Relaxed structures: Si0.5Ge0.5/Si0.15625Ge0.84375 on Si0.5Ge0.5(110)

Each layer is strained to the substrate's lattice, and an alloy is one quasirandom cell.

Bulk Si0.15625Ge0.84375, strained in its (110) plane (27 Ge and 5 Si atoms), relaxed in r2SCAN+rVV10:
32
Lattice="7.8362 0 0 0 11.082 0 0 0 7.9846" pbc="T T T"
Si 0.008 0.019 0.993
Ge 3.91 0.021 0.994
Ge 1.959 4.17 0.97
Ge 5.877 4.194 0.998
Si 0.005 5.541 0.995
Si 3.913 5.541 0.995
Ge 1.933 9.713 0.998
Ge 5.903 9.719 0.994
Ge 0.006 1.368 2.966
Ge 3.913 1.392 2.994
Ge 1.954 2.807 3.009
Ge 5.883 2.784 2.982
Ge 0.008 6.884 2.971
Ge 3.91 6.891 2.967
Ge 1.955 8.312 2.982
Ge 5.881 8.305 2.986
Ge 0.003 0.014 4.994
Ge 3.915 0.013 4.994
Si 1.954 4.122 5.016
Ge 5.882 4.142 4.991
Ge 0.031 5.521 4.995
Ge 3.888 5.52 4.995
Ge 1.958 9.677 4.991
Ge 5.878 9.682 4.994
Ge 0.031 1.39 7.013
Ge 3.887 1.414 6.986
Si 1.954 2.804 6.972
Ge 5.882 2.783 6.999
Ge 0.003 6.891 7.011
Ge 3.915 6.897 7.015
Ge 1.955 8.312 6.999
Ge 5.881 8.307 6.995

A superlattice of the two layers (86 Ge and 42 Si atoms), relaxed in r2SCAN:
128
Lattice="7.8362 0 0 0 11.082 0 0 0 31.611" pbc="T T T"
Ge 0.006 0.042 1.015
Si 3.911 0.042 1.023
Ge 1.988 4.133 0.952
Ge 5.847 4.145 1.032
Ge 0.005 5.537 0.987
Si 3.912 5.535 0.99
Ge 1.99 9.713 1.038
Ge 5.846 9.733 0.986
Si 3.946 1.358 2.976
Si 7.809 1.414 2.969
Ge 1.975 2.738 2.97
Si 5.86 2.741 2.978
Ge 3.886 6.893 2.962
Ge 0.031 6.958 2.958
Si 1.978 8.331 2.987
Ge 5.858 8.333 2.985
Si 1.989 4.13 4.923
Si 5.847 4.129 4.873
Si 3.918 5.481 4.901
Ge 7.835 5.481 4.895
Si 1.989 9.719 4.877
Si 5.846 9.718 4.935
Ge -0.001 11.078 4.905
Si 3.918 11.079 4.91
Si 0.028 1.41 6.842
Si 3.889 1.359 6.843
Si 1.973 2.741 6.823
Ge 5.863 2.74 6.825
Ge 3.949 6.894 6.84
Ge 7.805 6.953 6.836
Ge 1.975 8.334 6.825
Si 5.859 8.334 6.829
Si 3.918 0.049 8.805
Ge 0 0.053 8.814
Ge 1.989 4.132 8.781
Ge 5.846 4.133 8.839
Ge 0 5.543 8.814
Si 3.918 5.537 8.811
Ge 1.99 9.719 8.838
Ge 5.846 9.718 8.782
Si 3.947 1.355 10.769
Si 7.808 1.411 10.785
Ge 1.975 2.739 10.798
Si 5.861 2.739 10.789
Ge 3.886 6.893 10.784
Ge 0.031 6.958 10.79
Si 1.978 8.337 10.791
Ge 5.859 8.336 10.798
Si 3.918 0 12.708
Si 5.85 4.129 12.682
Ge 0 5.478 12.724
Si 3.918 5.481 12.726
Si 1.987 9.72 12.683
Ge 0 11.079 12.724
Si 1.985 4.128 12.754
Si 5.849 9.719 12.751
Si 3.891 1.389 14.621
Ge 5.873 2.746 14.634
Ge 1.965 8.322 14.621
Si 5.872 8.328 14.642
Si 0.026 1.394 14.68
Si 1.963 2.747 14.661
Ge 3.949 6.906 14.66
Ge 7.806 6.93 14.68
Si 0.002 0.032 16.599
Ge 3.916 0.033 16.589
Ge 1.961 4.171 16.606
Ge 5.876 4.183 16.617
Si 0 5.545 16.626
Si 3.918 5.545 16.624
Ge 1.934 9.722 16.611
Ge 5.903 9.708 16.595
Ge 0.006 1.365 18.588
Ge 3.913 1.394 18.606
Ge 1.952 2.812 18.645
Ge 5.884 2.785 18.61
Ge 0.008 6.883 18.603
Ge 3.91 6.893 18.595
Ge 1.954 8.319 18.599
Ge 5.882 8.309 18.603
Ge 0.004 0.016 20.619
Ge 3.914 0.016 20.613
Ge 5.882 4.145 20.62
Ge 0.032 5.525 20.63
Ge 3.886 5.524 20.625
Ge 1.958 9.676 20.616
Ge 5.878 9.684 20.615
Si 1.954 4.124 20.651
Ge 0.032 1.392 22.639
Ge 3.887 1.414 22.613
Si 1.955 2.806 22.603
Ge 5.882 2.786 22.629
Ge 0.003 6.895 22.643
Ge 3.915 6.899 22.646
Ge 1.956 8.316 22.63
Ge 5.88 8.311 22.62
Si 0.008 0.023 24.604
Ge 3.91 0.026 24.614
Ge 1.96 4.172 24.582
Ge 5.877 4.195 24.616
Si 0.005 5.541 24.605
Si 3.913 5.543 24.608
Ge 1.932 9.716 24.616
Ge 5.904 9.723 24.606
Ge 0.007 1.368 26.577
Ge 3.912 1.397 26.62
Ge 1.953 2.811 26.621
Ge 5.884 2.788 26.605
Ge 0.008 6.883 26.579
Ge 3.91 6.895 26.577
Ge 1.954 8.314 26.602
Ge 5.882 8.308 26.597
Ge 0.004 0.014 28.605
Ge 3.915 0.014 28.623
Si 1.959 4.126 28.625
Ge 5.879 4.146 28.618
Ge 0.033 5.527 28.606
Ge 3.887 5.525 28.604
Ge 1.961 9.677 28.616
Ge 5.875 9.683 28.606
Ge 0.034 1.41 30.606
Ge 3.884 1.383 30.644
Si 1.968 2.8 30.572
Ge 5.87 2.779 30.626
Ge 0.004 6.919 30.605
Ge 3.915 6.887 30.631
Ge 1.968 8.328 30.639
Ge 5.868 8.317 30.614
